Relaxed point defects in InLiO2 (I41/amd)

Each is one defect in a periodic cell, named by the atoms that it adds and removes. Nearby atoms may have rearranged, and its site needn't be the most stable one. Unless it was free, the lattice is the bulk crystal's, which may come from another functional.

O in place of one Li atom (In20Li19O41, charge -1), loosely relaxed in r2SCAN:
80
Lattice="-8.6503 4.3251 0 -4.3251 -8.6503 0 4.3251 0 9.3195" pbc="T T T"
Li -10.804 -2.171 0.009
O -4.315 -6.501 0.147
Li -2.141 -2.193 0.113
In -8.663 0.002 0.052
In -4.285 -0.007 0.057
O -8.634 -2.163 0.173
Li -6.475 -2.194 0.172
O -4.32 -2.17 0.183
O -8.622 2.149 0.188
Li -6.481 2.184 0.172
O -4.31 2.156 0.184
O 0.077 -0.006 2.091
O -4.336 -4.35 2.164
O -8.635 -4.313 2.171
O -8.627 -0.023 2.209
Li -6.501 0 2.241
Li -2.097 0.042 2.238
In -4.301 -2.205 2.344
O -4.307 -0.006 2.251
In -4.321 -6.522 2.358
Li -6.467 -4.355 2.356
Li -10.818 -4.316 2.365
Li -2.16 -4.345 2.372
O -2.149 -2.288 2.418
In -8.652 -2.181 2.361
In 0.006 -2.138 2.376
In -4.303 2.195 2.355
O -2.156 -6.506 2.486
O -6.482 -6.438 2.459
O -6.475 -2.173 2.458
O -6.47 2.175 2.451
O -1.536 -0.069 4.088
Li -4.488 -0.01 4.405
O -4.316 -6.261 4.526
O 0.041 -2.421 4.524
O -4.303 -2.244 4.499
O -8.639 -2.126 4.544
O -4.323 2.217 4.516
In -6.443 -6.489 4.645
In -2.104 -2.184 4.631
Li -8.654 -0.045 4.608
In -6.507 2.199 4.649
In -2.197 -6.531 4.677
Li -8.639 -4.35 4.744
Li -4.287 -4.308 4.663
In -6.476 -2.17 4.66
O -2.139 -4.353 4.806
O -10.639 -4.321 4.831
O -6.531 -4.31 4.81
O -6.408 -0.013 4.805
O -2.729 0.031 5.068
O -6.464 -2.164 6.844
O -2.104 -2.144 6.797
O -6.481 2.155 6.83
O -2.103 2.151 6.82
Li -4.316 -6.514 6.887
O -2.17 -6.498 6.877
Li -8.637 -2.152 6.923
Li 0.01 -2.153 6.856
Li -4.311 2.126 6.869
In -6.459 -4.336 6.981
In -2.136 -4.314 6.971
Li -4.299 -2.145 6.95
In -6.46 0 6.991
In 2.15 -0.015 6.987
O 0.024 -4.355 7.139
O -8.634 -4.343 7.128
O -4.297 -4.29 7.132
In -2.137 -0.001 7.13
O -4.306 0.002 7.233
O -0.002 -0.007 7.229
O -6.453 -4.337 9.151
O -2.151 -4.312 9.157
O -6.487 -0.013 9.183
O 2.187 -0.016 9.203
Li -2.134 -6.482 9.275
In -8.616 -4.342 9.286
In -4.304 -4.325 9.315
In 0.01 -4.346 9.317
O -2.14 -0.011 9.298

O in place of one Li atom (In20Li19O41, charge -3), loosely relaxed in r2SCAN:
80
Lattice="-8.6503 4.3251 0 -4.3251 -8.6503 0 4.3251 0 9.3195" pbc="T T T"
In -4.348 -4.34 0.031
O -6.483 0.041 0.045
O -4.342 -6.49 0.072
In -4.313 -0.001 0.054
Li -6.5 -2.188 0.178
O -4.364 -2.16 0.206
O -8.638 -2.149 0.211
In -8.726 0.074 0.229
O -4.298 2.168 0.21
Li -2.129 -2.211 0.274
O -8.67 2.219 0.336
Li -6.529 2.227 0.338
O -3.649 -8.528 1.845
Li -2.301 0.112 2.068
O -4.425 -4.399 2.195
O -8.669 -4.299 2.167
In -4.269 -6.593 2.329
O -8.596 0.017 2.332
O -4.287 -0.005 2.255
Li -6.559 0.068 2.267
O -6.473 -6.473 2.407
O -2.198 -2.399 2.36
In -8.627 -2.153 2.381
In -4.314 -2.236 2.357
In -4.298 2.216 2.369
O -6.475 -2.118 2.466
In -0.066 -1.773 2.517
O -6.467 2.126 2.486
O -2.101 -6.354 2.563
Li -6.428 -4.448 2.643
Li -10.63 -4.263 2.62
Li -2.091 -4.318 2.616
O -1.225 -0.205 3.519
Li -4.501 0.035 4.369
O -4.296 -6.307 4.518
O -4.324 -2.312 4.497
Li -8.698 0.024 4.464
In -1.994 1.624 4.543
O -4.297 2.197 4.511
Li -4.294 -4.333 4.553
O 0.053 -2.388 4.628
O -8.623 -2.104 4.579
In -2.112 -1.888 4.609
In -6.492 2.169 4.649
In -2.167 -6.484 4.702
O -6.529 -4.304 4.697
In -6.474 -2.153 4.669
Li -8.573 -4.421 4.796
O -10.618 -4.315 4.78
O -2.124 -4.285 4.771
O -6.371 -0.011 4.852
O -2.963 -0.068 5.308
Li -4.233 2.03 6.652
O -2.06 2.103 6.712
Li -4.33 -6.519 6.828
In -6.405 -4.412 6.807
Li -0.022 -2.158 6.755
Li -4.271 -2.114 6.828
O -6.479 2.174 6.811
O -2.16 -6.507 6.869
In -2.122 -4.277 6.918
O -6.442 -2.168 6.857
Li -8.618 -2.135 6.915
O -2.093 -2.141 6.86
O -8.631 -4.353 7.036
In -6.472 0.014 7.037
In 2.151 -0.02 6.984
O -4.258 -4.312 7.075
O 0.025 -4.352 7.161
In -2.222 -0.007 7.233
O -0.004 0.006 7.234
O -4.388 0.073 7.464
O -6.398 -4.378 8.925
O -2.169 -4.314 9.111
In -8.548 -4.329 9.168
O 2.107 -4.341 9.218
Li -6.455 -2.167 9.159
O 2.202 -0.006 9.236
Li -2.124 -6.451 9.294
In -4.306 -4.308 9.274

O in place of one Li atom (In20Li19O41, charge +2, atomic moments summing to 0.9 μB), loosely relaxed in r2SCAN:
80
Lattice="-8.6503 4.3251 0 -4.3251 -8.6503 0 4.3251 0 9.3195" pbc="T T T"
In -8.656 -4.328 0.004
In -4.326 -4.341 0.003
In -8.678 -0.019 0.006
Li -6.475 2.18 0
O -4.326 -6.488 0.131
O -4.327 -2.165 0.109
In -4.326 0.012 0.056
O -8.646 2.153 0.074
O -8.669 -2.165 0.166
Li -6.522 -2.18 0.173
O -4.349 2.162 0.167
Li -2.138 0.013 2.1
O 0.002 -0.02 2.074
O -8.642 -4.342 2.188
O -4.32 -4.31 2.186
O -8.693 0.031 2.206
O -4.339 -0.007 2.215
In -8.668 2.17 2.223
In -4.324 -6.503 2.321
Li -2.157 -4.372 2.317
Li -6.515 -4.309 2.276
In -8.682 -2.171 2.35
In -4.342 -2.169 2.278
Li -6.565 0.008 2.273
In -4.322 2.172 2.333
Li -10.82 -4.321 2.355
O -6.511 -2.15 2.448
O -6.477 -6.545 2.478
O -2.178 -6.52 2.486
O -2.147 -2.148 2.546
O -6.539 2.171 2.555
Li -4.604 -0.016 4.399
O -4.332 -6.301 4.484
O -8.671 -2.169 4.531
O -4.384 -2.047 4.471
O -4.244 1.947 4.51
In -6.451 -6.421 4.633
Li -4.423 -4.366 4.609
In -6.53 -2.151 4.644
O -0.103 -1.747 4.587
O -0.319 -0.336 4.632
In -2.226 -6.557 4.67
In -2.332 -2.322 4.665
O -1.723 -0.118 4.735
In -6.383 2.2 4.697
O -10.597 -4.354 4.849
O -2.055 -4.363 4.829
O -6.518 -4.295 4.806
Li -8.626 -4.206 4.788
Li -8.681 -0.244 4.79
O -6.626 0.056 4.792
O -6.489 -2.153 6.823
O -2.178 -2.14 6.778
O -2.146 2.101 6.778
O -2.204 -6.507 6.859
O -6.517 2.158 6.859
Li -4.321 -6.51 6.973
Li -0.004 -6.5 6.999
In -6.469 -4.326 6.988
In -2.17 -4.347 7.023
Li -4.362 -2.151 7.043
In -6.494 -0.008 6.982
In 2.136 -0.003 7.004
Li -4.282 2.118 6.994
O -8.636 -4.335 7.113
O -4.321 -4.302 7.128
O -0.019 -4.319 7.137
O -4.303 -0.021 7.131
In -2.157 -0.021 7.107
Li -0.014 -2.165 7.229
O -0.021 -0.019 7.25
O -6.481 -4.353 9.151
O -2.169 -4.32 9.198
Li 2.165 -2.172 9.169
O -6.494 0.005 9.161
O 2.166 -0.018 9.206
Li -2.163 -6.485 9.296
In -8.637 -4.317 9.255
Li -6.492 -2.174 9.316
O -2.182 -0.003 9.264

O in place of one Li atom (In20Li19O41, charge -2, atomic moments summing to 0.9 μB), relaxed in r2SCAN:
80
Lattice="-8.6503 4.3251 0 -4.3251 -8.6503 0 4.3251 0 9.3195" pbc="T T T"
Li -6.454 -6.453 0.017
In -4.331 -4.338 0.022
In -4.308 -0.003 0.049
O -4.321 -6.494 0.124
Li -6.482 -2.191 0.138
In -8.69 0.032 0.132
O -8.633 -2.154 0.195
O -4.333 -2.164 0.204
Li -2.138 -2.205 0.199
Li -6.493 2.2 0.24
O -4.312 2.166 0.198
O -8.652 2.177 0.256
O 0.433 0.04 1.962
Li -2.256 0.102 2.122
O -4.376 -4.368 2.191
O -8.679 -4.303 2.171
O -4.285 -0.004 2.248
O -8.61 0.019 2.277
Li -6.53 0.035 2.273
In -4.294 -6.557 2.355
O -6.482 -6.437 2.404
O -2.169 -2.323 2.406
In -8.639 -2.158 2.367
In -4.312 -2.211 2.357
In -0.022 -2 2.447
In -4.307 2.207 2.362
O -2.127 -6.421 2.533
Li -10.712 -4.275 2.543
Li -2.13 -4.326 2.548
O -6.478 -2.151 2.472
O -6.468 2.123 2.473
Li -6.436 -4.391 2.553
O -1.167 -0.068 3.647
Li -4.466 0.022 4.424
O -4.294 -6.253 4.53
O -4.316 -2.278 4.51
Li -8.677 -0.013 4.519
O -4.305 2.196 4.521
Li -4.259 -4.307 4.599
O 0.049 -2.408 4.585
O -8.629 -2.115 4.559
In -2.089 -1.987 4.625
In -2.051 1.905 4.595
In -2.178 -6.5 4.692
O -6.532 -4.354 4.732
In -6.475 -2.174 4.666
In -6.493 2.179 4.655
Li -8.603 -4.391 4.779
O -10.624 -4.319 4.795
O -2.125 -4.291 4.773
O -6.384 -0.016 4.828
O -2.777 -0.032 5.152
O -6.461 -2.178 6.85
Li 0.001 -2.162 6.788
O -2.098 -2.149 6.838
Li -4.28 2.091 6.758
O -2.091 2.134 6.779
O -6.486 2.169 6.821
Li -4.32 -6.51 6.862
O -2.159 -6.499 6.865
In -6.43 -4.378 6.883
In -2.126 -4.295 6.937
Li -4.282 -2.15 6.877
Li -8.632 -2.141 6.922
In -6.469 0.005 7.009
In 2.148 -0.013 6.986
O -8.636 -4.35 7.07
O -4.277 -4.294 7.102
O 0.025 -4.359 7.157
In -2.182 -0.004 7.154
O 0.002 0.007 7.229
O -4.353 0.03 7.337
O -6.426 -4.345 9.026
O -2.158 -4.312 9.126
In -8.58 -4.336 9.215
Li -6.471 -2.168 9.21
O -6.514 -0.014 9.193
O 2.197 -0.004 9.233
In -4.303 -4.314 9.293
O -2.154 0.012 9.314

O in place of one In atom (In19Li20O41, charge +1), loosely relaxed in r2SCAN:
80
Lattice="-8.6503 4.3251 0 -4.3251 -8.6503 0 4.3251 0 9.3195" pbc="T T T"
In -8.534 -4.353 0.032
O -11.096 -4.33 0.029
Li -6.453 -2.157 0.026
O -4.272 -6.383 0.097
O -4.381 -2.152 0.108
O -8.62 2.055 0.096
O -4.534 2.198 0.12
O -8.746 -2.219 0.154
O -12.465 -4.326 0.343
O 0.343 -0.002 1.74
Li -2.28 0.019 1.944
O -4.388 0.006 2.127
O -8.643 -4.345 2.164
O -4.285 -4.281 2.178
O -8.679 -0.033 2.158
In -4.311 -6.424 2.258
Li -2.158 -4.331 2.319
In -8.665 -2.181 2.346
In -4.324 -2.124 2.303
In -8.635 2.094 2.267
In -4.337 2.141 2.307
O -6.455 -6.575 2.39
O -2.126 -2.052 2.402
Li -6.477 -0.025 2.394
O -2.173 -6.516 2.489
Li -6.491 -4.301 2.464
O -6.5 -2.17 2.453
O -6.508 2.183 2.503
Li -10.65 -4.342 2.595
O -4.335 -6.581 4.405
O -0.008 -2.097 4.428
Li -4.327 -4.289 4.519
O -4.326 -2.154 4.47
O -8.661 -2.134 4.494
O -4.317 2.138 4.454
In -2.155 -2.136 4.617
In -2.158 2.133 4.622
In -2.181 -6.499 4.688
Li -0.003 -4.36 4.706
O -6.406 -4.345 4.709
In -6.5 -2.169 4.655
Li -4.321 0.017 4.679
In -6.489 2.175 4.694
O -2.214 -4.319 4.777
O -6.509 0.001 4.789
O -2.189 0.003 4.839
O 2.141 0 4.8
Li -8.686 -4.351 4.853
Li 0.036 -0.001 4.99
O -8.637 -4.315 6.823
O -2.187 -2.18 6.817
O -2.211 -6.472 6.87
In -6.557 -4.342 6.921
O -6.49 -2.184 6.859
O -6.489 2.173 6.875
O -2.167 2.167 6.867
In -2.176 -4.32 6.958
Li -4.361 -2.186 6.977
In -6.497 0.007 6.971
In -2.203 -0.013 6.977
Li -4.357 -6.489 7.12
O 0 -4.284 7.104
Li -8.625 -2.26 7.131
Li 0.009 -2.144 7.076
O -4.352 -0.066 7.126
O -0.013 0.005 7.071
In 2.257 0.012 7.101
O -4.421 -4.326 7.243
Li -4.326 2.277 7.183
O -2.125 -4.324 9.144
O -2.195 -0.051 9.156
O -6.491 -0.023 9.172
O 2.042 0.043 9.227
Li -1.945 -6.629 9.296
In 0.011 -4.259 9.29
Li -6.535 -2.074 9.268
Li 2.302 -1.991 9.314
In -4.352 -0.076 9.294
In -0.047 0.02 9.251
Li -2.23 2.041 9.27

O in place of one In atom (In19Li20O41, charge -1), loosely relaxed in r2SCAN:
80
Lattice="-8.6503 4.3251 0 -4.3251 -8.6503 0 4.3251 0 9.3195" pbc="T T T"
Li -6.259 -6.694 0.04
In -8.584 -4.358 0.048
In -4.32 -4.287 0.014
O -8.147 3.841 0.013
O -4.261 -6.378 0.073
O -8.809 -2.214 0.142
O -8.394 2.38 0.147
O -4.37 -2.154 0.156
O -4.437 2.175 0.16
Li -2.006 -0.016 2.033
O -8.639 0.078 2.065
In -4.3 -6.595 2.208
O -8.69 -4.325 2.183
O -4.321 -4.321 2.223
O -4.407 0.004 2.188
Li -2.182 -4.291 2.256
In -8.677 -2.14 2.325
In -4.34 -2.146 2.326
In -4.334 2.155 2.341
O -6.487 -6.481 2.393
Li -6.447 -4.34 2.421
O -2.155 -2.172 2.439
In 0.011 -2.072 2.372
Li -6.506 0.034 2.373
O -2.164 -6.463 2.481
O -6.523 -2.142 2.456
O -6.493 2.167 2.547
Li -10.889 -4.332 2.591
O -0.021 0.001 2.64
Li -4.333 -4.368 4.414
O -4.323 -6.42 4.491
O -8.666 -2.056 4.464
O -4.344 -2.145 4.493
O -4.306 2.135 4.517
In -6.453 -6.511 4.589
O -0.016 -2.268 4.596
In -2.178 -2.157 4.643
Li -4.319 0.005 4.559
Li 0.023 0.048 4.587
In -2.178 -6.482 4.687
O -6.437 -4.316 4.704
In -6.516 -2.156 4.668
In -6.493 2.184 4.704
Li -8.687 -4.31 4.768
O -2.212 -4.317 4.838
O -6.462 0.002 4.825
O -2.217 -0.011 4.821
O 2.139 0.017 4.806
Li -0.024 -4.321 4.863
O -8.643 -4.287 6.687
Li -4.309 2.241 6.789
O -2.144 2.153 6.793
O -2.194 -6.471 6.889
In -6.566 -4.348 6.918
O -6.477 -2.163 6.886
O -2.235 -2.164 6.85
Li 0.017 -2.129 6.883
O -6.459 2.18 6.865
Li -4.33 -6.503 6.952
In -2.186 -4.32 7.002
Li -4.365 -2.219 6.993
In -6.494 0.016 7.001
In -2.157 -0.004 6.958
O -0.001 -4.253 7.113
O 0.007 -0.007 7.11
In 2.27 0.012 7.101
O -4.408 -4.324 7.248
O -4.332 0.032 7.163
Li 0.023 -6.635 7.293
O -6.702 -4.565 9.137
O -2.188 -0.002 9.145
O -2.158 -4.234 9.169
O 2.084 -0.015 9.24
O -6.447 0.159 9.184
Li -2.069 2.058 9.234
Li -6.599 -2.195 9.278
Li -2.092 -2.178 9.304
Li 2.13 -2.046 9.297
In -4.327 -0.072 9.283
In -0.009 0.008 9.294

O in place of one In atom (In19Li20O41, charge -3), loosely relaxed in r2SCAN:
80
Lattice="-8.6503 4.3251 0 -4.3251 -8.6503 0 4.3251 0 9.3195" pbc="T T T"
O -4.298 -6.37 0.044
In -4.281 -4.28 0.008
In -8.617 -0.088 0.001
Li -6.572 2.388 0.034
Li -2.09 -2.288 0.128
In -4.394 0.012 0.064
O -8.498 1.978 0.059
O -4.515 2.182 0.116
O -8.571 -2.188 0.163
O -4.271 -2.148 0.196
O -2.386 0.544 0.506
Li -10.981 -4.299 1.973
In -8.638 2.25 2.15
In -4.364 -6.577 2.172
O -8.557 -4.333 2.16
O -4.307 -4.332 2.208
O -8.637 -0.015 2.238
In -8.659 -2.196 2.319
O -4.488 -0.009 2.294
Li -2.027 0.032 2.334
In -4.311 2.172 2.294
O -2.175 -6.5 2.42
Li -2.174 -4.386 2.374
In -4.335 -2.168 2.369
O -2.161 -2.169 2.428
O -6.486 2.192 2.433
Li -6.478 -4.354 2.465
O -6.484 -2.221 2.519
Li -6.51 0.007 2.477
O 0.005 -0.001 2.483
O -6.49 -6.404 2.557
O 0.014 -2.231 4.426
Li -8.64 0.014 4.44
Li 0.051 0.017 4.416
O -4.312 -6.458 4.467
O -8.674 -2.153 4.466
O -4.321 2.141 4.456
In -2.184 -6.529 4.638
O -4.298 -2.171 4.55
In -2.111 -2.168 4.608
Li -4.328 0.025 4.583
In -6.487 2.173 4.605
In -6.47 -6.476 4.703
Li -4.338 -4.393 4.657
In -6.516 -2.194 4.696
Li -8.639 -4.366 4.829
O -2.15 -4.355 4.752
O -6.409 -4.325 4.83
O -6.485 -0.028 4.75
O -2.144 -0.001 4.797
O 2.124 -0.005 4.829
O -8.594 -4.331 6.766
Li -4.313 -2.181 6.845
O -2.102 -2.182 6.776
O -6.477 2.124 6.764
O -2.149 -6.505 6.912
In -2.114 -4.337 6.931
O -6.49 -2.161 6.865
O -2.112 2.135 6.88
Li 0.071 -2.164 6.975
In -6.459 -0.001 6.963
In -2.134 -0.024 6.975
In 2.27 -0.036 6.988
In -6.531 -4.337 7.1
O -4.297 -4.322 7.085
O 0.03 -4.225 7.138
O -4.301 -0.117 7.096
Li -4.318 -6.518 7.152
O 0.07 -0.014 7.224
Li -8.596 -2.369 7.321
Li -4.301 2.327 7.395
O 2.604 -0.497 9.008
Li -1.923 -6.413 9.115
O -2.14 -4.31 9.113
O -2.144 -0.218 9.123
O -6.391 -4.268 9.224
O -6.45 0.022 9.156
In -4.283 -4.329 9.284
Li -6.647 -2.305 9.307
Li -2.16 -2.199 9.301

O in place of one In atom (In19Li20O41, charge -5), loosely relaxed in r2SCAN:
80
Lattice="-8.6503 4.3251 0 -4.3251 -8.6503 0 4.3251 0 9.3195" pbc="T T T"
Li -6.38 -6.628 0.049
In -4.304 -4.385 0.043
Li -6.463 -2.185 0.036
O -8.464 -6.499 0.054
O -4.406 -6.471 0.074
O -4.386 -2.185 0.118
O -8.482 -2.141 0.11
Li -2.061 -2.109 0.104
In -8.707 0.028 0.111
O -8.712 2.13 0.119
Li -11.369 -3 0.337
Li -7.115 3.084 0.326
O -11.976 -4.301 1.593
Li -2.333 0.031 1.961
O -8.665 -4.316 2.06
Li -6.553 0.083 2.133
O -4.361 -4.389 2.227
In -8.653 -2.171 2.246
O -4.335 -0.012 2.169
In -4.358 2.187 2.191
In -4.345 -6.896 2.256
O -6.508 -6.41 2.329
In -4.33 -2.212 2.264
In -0.024 -1.711 2.262
O -8.602 0.011 2.258
Li -2.189 -4.336 2.415
O -2.173 -2.302 2.359
O -6.482 -2.154 2.416
O -2.148 -6.374 2.48
Li -6.4 -4.427 2.492
O -6.492 2.052 2.469
Li -10.539 -4.291 2.667
O -0.973 -0.012 3.23
Li -8.671 0.112 4.294
O -4.314 2.244 4.335
O -8.627 -2.201 4.402
O -4.326 -2.237 4.417
Li -4.463 -0.009 4.36
O -4.287 -6.445 4.495
Li -4.299 -4.361 4.459
O 0.046 -2.224 4.521
In -2.122 -1.97 4.53
In -2.144 1.946 4.506
In -2.119 -6.45 4.632
O -6.463 -4.38 4.616
In -6.495 -2.164 4.588
In -6.444 2.148 4.633
O -2.069 -4.267 4.681
O 2.167 0.01 4.73
Li -8.601 -4.396 4.821
O -6.412 -0.004 4.804
Li 0.158 0.042 4.788
O -2.741 -0.014 5.055
O -6.468 -2.175 6.716
O -2.081 -2.131 6.734
O -2.066 2.131 6.677
Li -4.308 -6.472 6.847
O -2.124 -6.492 6.798
O -8.607 -4.355 6.802
In -6.449 -4.378 6.779
Li 0.015 -2.157 6.814
O -6.451 2.179 6.799
O -4.198 -4.306 6.909
In -2.058 -4.282 6.863
Li -4.332 -2.164 6.954
In -6.472 -0.019 7.007
O 0.017 -0.001 6.993
O 0.053 -4.286 7.138
In -2.245 0.025 7.072
In 2.284 0.004 7.077
O -4.371 -0.063 7.301
Li -8.541 -2.372 7.357
Li -4.342 2.335 7.406
O -6.218 -4.314 8.775
O -2.124 -4.243 9.045
In -4.229 -4.323 9.159
O 2.13 -4.177 9.169
O -2.137 -0.115 9.211
O 2.076 -0.054 9.213
In -0.023 -0.001 9.226

O in place of one In atom (In19Li20O41, charge -2, atomic moments summing to 0.9 μB), loosely relaxed in r2SCAN:
80
Lattice="-8.6503 4.3251 0 -4.3251 -8.6503 0 4.3251 0 9.3195" pbc="T T T"
In -4.304 -4.288 0.007
Li -10.97 -2.327 0.008
O -8.488 -6.544 0.089
O -4.312 -6.376 0.056
O -8.573 -2.182 0.125
O -8.641 2.029 0.069
Li -2.049 -2.342 0.213
O -4.355 -2.156 0.178
O -1.913 0.532 0.65
Li -10.917 -4.332 2.004
O -8.566 -4.345 2.128
O -4.345 -0.012 2.143
In -4.332 -6.578 2.191
O -4.311 -4.33 2.199
O -8.629 -0.011 2.21
In -8.621 2.239 2.188
In -8.639 -2.198 2.296
Li -6.498 0.002 2.348
In -4.27 2.158 2.286
O -2.157 -6.486 2.398
Li -6.454 -4.351 2.445
Li -2.173 -4.377 2.366
In -4.327 -2.171 2.364
O -2.153 -2.18 2.431
O -6.449 2.133 2.389
O -6.473 -2.18 2.513
Li -2.038 -0.006 2.54
O 0.052 -0.011 2.514
O -6.456 -6.407 2.553
O -8.66 -2.154 4.448
O 0.028 -2.237 4.449
Li 0.075 0.022 4.444
O -4.298 -6.46 4.495
O -4.3 -2.161 4.543
Li -8.627 -0.001 4.465
O -4.308 2.125 4.451
In -2.16 -6.512 4.604
In -2.116 -2.178 4.617
In -6.465 2.156 4.586
In -6.459 -6.462 4.7
Li -4.339 -4.373 4.731
In -6.506 -2.182 4.696
Li -8.625 -4.351 4.845
O -6.449 -4.318 4.849
O -2.146 -4.346 4.754
O -6.463 -0.02 4.78
Li -4.323 0.019 4.799
O -2.155 -0.001 4.768
O 2.151 -0.009 4.762
O -8.651 -4.337 6.848
O -2.113 -2.164 6.793
O -6.484 2.158 6.78
O -2.154 -6.51 6.871
In -2.122 -4.335 6.926
O -6.495 -2.168 6.876
Li -4.341 -2.192 6.917
Li 0.048 -2.178 6.906
In -2.165 -0.007 6.948
In 2.223 -0.011 6.9
O -2.111 2.144 6.882
Li -4.3 -6.489 7.04
In -6.492 0.005 6.974
In -6.56 -4.333 7.102
O -4.304 -4.329 7.063
O 0.015 -4.239 7.127
O -4.324 -0.091 7.071
O 0.044 -0.018 7.173
Li 0.012 -6.673 7.348
Li -4.402 2.344 7.384
O -2.149 -4.291 9.1
O 2.205 -0.474 9.062
O -2.186 -0.077 9.121
Li -2.054 -6.337 9.201
O -6.375 -4.356 9.224
O -6.477 0.022 9.155
In -4.28 -4.35 9.263
Li -2.167 -2.201 9.25
In -4.334 -0.068 9.309
In -0.109 -0.017 9.314
Li -2.369 2.332 9.298

O in place of one In atom (In19Li20O41, charge -4, atomic moments summing to 0.9 μB), loosely relaxed in r2SCAN:
80
Lattice="-8.6503 4.3251 0 -4.3251 -8.6503 0 4.3251 0 9.3195" pbc="T T T"
Li -6.384 -6.636 0.013
In -4.306 -4.329 0.027
Li -2.048 -2.099 0.014
In -8.686 -0.014 0.049
O -8.485 -6.492 0.087
O -4.408 -6.415 0.068
O -8.514 -2.153 0.11
O -4.384 -2.17 0.12
O -8.699 2.079 0.081
Li -11.316 -2.838 0.309
Li -7.028 2.905 0.326
O -12.058 -4.316 1.542
Li -2.269 -0.006 1.916
O -8.668 -4.314 2.107
In -4.344 -6.74 2.23
O -4.354 -4.369 2.219
In -8.648 -2.156 2.249
In -0.024 -1.908 2.229
O -8.613 0.03 2.226
O -4.331 -0.01 2.15
Li -6.524 0.062 2.164
In -4.334 2.173 2.227
Li -2.195 -4.336 2.331
In -4.337 -2.192 2.273
O -6.507 -6.402 2.387
Li -6.436 -4.379 2.445
O -2.187 -2.282 2.397
O -6.486 -2.16 2.44
O -6.481 2.075 2.449
O -2.155 -6.389 2.455
Li -10.582 -4.313 2.642
O -0.723 -0.008 2.993
O -4.325 -2.191 4.442
O -8.647 -2.148 4.402
Li -8.663 0.055 4.356
O -4.325 2.188 4.383
O -4.305 -6.434 4.502
Li -4.322 -4.358 4.508
O 0.025 -2.234 4.501
Li -4.361 0.001 4.511
In -2.145 -6.471 4.633
In -6.503 -2.157 4.611
In -2.141 -2.107 4.577
In -6.47 2.144 4.636
In -2.153 2.091 4.559
O -6.467 -4.341 4.675
O -2.109 -4.306 4.725
Li 0.086 0.011 4.75
O 2.157 0.001 4.721
Li -8.626 -4.373 4.828
O -6.423 -0.002 4.8
O -2.427 -0.009 4.909
O -6.485 -2.166 6.749
O -2.125 2.149 6.728
O -2.144 -6.498 6.806
O -8.625 -4.334 6.794
O -2.114 -2.152 6.765
O -6.471 2.174 6.807
Li -4.314 -6.468 6.866
In -6.487 -4.347 6.872
In -2.096 -4.311 6.907
Li 0.015 -2.169 6.88
O -4.245 -4.312 6.964
Li -4.338 -2.176 7
In -6.486 -0.014 6.998
In -2.21 0.016 7.019
O 0.011 0.004 6.999
O 0.031 -4.276 7.129
In 2.268 -0.001 7.072
O -4.351 -0.077 7.193
Li 0.067 -6.669 7.345
Li -4.307 2.337 7.364
O -6.25 -4.313 8.899
O -2.135 -4.238 9.078
In -4.231 -4.335 9.202
O 2.147 -4.208 9.16
O -2.149 -0.113 9.168
O 2.056 -0.051 9.199
In -0.043 0.012 9.223
Li -2.144 -2.177 9.299

Li in place of one O atom (In20Li21O39, charge +1), loosely relaxed in r2SCAN:
80
Lattice="-8.6503 4.3251 0 -4.3251 -8.6503 0 4.3251 0 9.3195" pbc="T T T"
O -8.652 2.09 0.005
O -8.662 -2.163 0.143
Li -6.505 -2.172 0.078
O -4.347 -2.164 0.122
O -4.348 2.167 0.08
In -0.002 0 0.15
Li -10.497 -4.311 1.807
O -8.564 -4.331 2.102
Li -2.368 0.014 2.136
In -4.347 -6.531 2.196
O -4.302 -4.368 2.181
O -8.691 0.025 2.199
O -4.402 0.012 2.167
In -8.671 2.189 2.193
Li -6.507 -4.335 2.304
In -8.666 -2.179 2.31
In -4.344 -2.178 2.315
Li -6.505 -0.075 2.328
In -4.343 2.182 2.295
O -6.495 -6.562 2.434
Li -2.19 -4.303 2.379
O -6.492 -2.168 2.447
O -2.185 -2.087 2.432
O -10.833 -2.395 2.488
O -6.518 2.423 2.468
Li 0.979 -0.023 3.573
O 0.035 -1.728 4.342
O -4.294 -6.892 4.365
O -8.651 -2.164 4.473
O -4.336 -2.166 4.504
O -4.325 2.153 4.468
Li -8.67 -4.357 4.605
In -6.508 -2.178 4.639
In -2.127 -2.114 4.605
Li -8.642 -0.162 4.634
In -2.149 2.126 4.627
In -2.161 -6.5 4.677
O -2.146 -4.318 4.714
Li -4.334 -4.179 4.703
O -6.575 0.02 4.744
Li -4.299 0.025 4.667
In -6.474 2.166 4.671
O -6.442 -4.363 4.778
O -10.652 -4.328 4.896
O -2.269 0.004 4.881
Li -0.324 0.009 5.24
O -6.5 -2.175 6.822
Li -4.348 -2.158 6.836
O -2.119 -2.161 6.777
O -2.114 2.154 6.844
O -2.216 -6.47 6.852
In -2.141 -4.301 6.933
O -6.533 2.158 6.858
In -6.516 -4.345 6.975
O -4.314 -4.308 7.037
In -6.518 -0.006 6.953
In -2.255 -0.009 7.038
In 2.189 0.003 7.037
O -0.007 -4.294 7.075
O -4.38 -0.039 7.103
O -0.03 -0.011 7.128
Li -4.337 -6.487 7.151
Li 0 -6.518 7.161
Li -0.017 -2.165 7.159
Li -4.361 2.185 7.154
O -8.645 -4.34 7.266
O -2.149 -4.305 9.127
Li -6.489 -2.163 9.119
O -6.513 -0.014 9.146
Li -2.167 -6.481 9.217
O -6.426 -4.322 9.159
In -4.264 -4.31 9.227
Li 2.14 -2.166 9.234
O -2.2 -0.015 9.195
O 2.105 -0.005 9.203
Li -2.169 2.172 9.189
O -0.015 -6.427 9.309
In -0.004 -4.304 9.286
In -4.374 -0.045 9.3
In -0.047 0.001 9.305
